Relaxed structures: Li2Zn3Te4

Biaxial strain was applied to Li2Zn3Te4 in the (111) plane. Positive strain is tensile. Indices refer to the conventional cell of the ordered crystal (P-43m). The atoms and the rest of the lattice relaxed, so that the only stress is the imposed one.

Li2Zn3Te4 (P-43m), -1.6% biaxial strain in the (111) plane, relaxed in PBEsol (VASP):
{"group": "R3m", "cell": {"a": 8.574, "c": 10.794}, "sites": [["Li", "3a", 0, 0, 0.5066], ["Li", "3a", 0, 0, 0.9982], ["Te", "3a", 0, 0, 0.75], ["Te", "9b", 0.1696, 0.3391, 0.0815], ["Zn", "9b", 0.1677, 0.3353, 0.8336]]}

Li2Zn3Te4 (P-43m), -0.8% biaxial strain in the (111) plane, relaxed in PBEsol (VASP):
{"group": "R3m", "cell": {"a": 8.644, "c": 10.732}, "sites": [["Li", "3a", 0, 0, 0.5033], ["Li", "3a", 0, 0, 0.9991], ["Te", "3a", 0, 0, 0.7493], ["Te", "9b", 0.1686, 0.3371, 0.0827], ["Zn", "9b", 0.1671, 0.3343, 0.8335]]}

Li2Zn3Te4 (P-43m), +0.8% biaxial strain in the (111) plane, relaxed in PBEsol (VASP):
{"group": "R3m", "cell": {"a": 8.783, "c": 10.612}, "sites": [["Li", "3a", 0, 0, 0.5032], ["Li", "3a", 0, 0, 0.999], ["Te", "3a", 0, 0, 0.2521], ["Te", "9b", 0.0002, 0.5001, 0.2484], ["Zn", "9b", 0.1671, 0.3342, 0.8335]]}

Li2Zn3Te4 (P-43m), +1.6% biaxial strain in the (111) plane, relaxed in PBEsol (VASP):
{"group": "R3m", "cell": {"a": 8.853, "c": 10.552}, "sites": [["Li", "3a", 0, 0, 0.5065], ["Li", "3a", 0, 0, 0.9981], ["Te", "3a", 0, 0, 0.2528], ["Te", "9b", 0.1675, 0.3349, 0.5806], ["Zn", "9b", 0.1675, 0.3351, 0.8336]]}

Li2Zn3Te4 (P-43m), +1.6% biaxial strain in the (111) plane, other dimensions held, relaxed in PBEsol (VASP):
{"group": "R3m", "cell": {"a": 8.853, "c": 10.672}, "sites": [["Li", "3a", 0, 0, 0.5034], ["Li", "3a", 0, 0, 0.9988], ["Te", "3a", 0, 0, 0.2512], ["Te", "9b", 0.1673, 0.3345, 0.582], ["Zn", "9b", 0.1672, 0.3343, 0.8335]]}
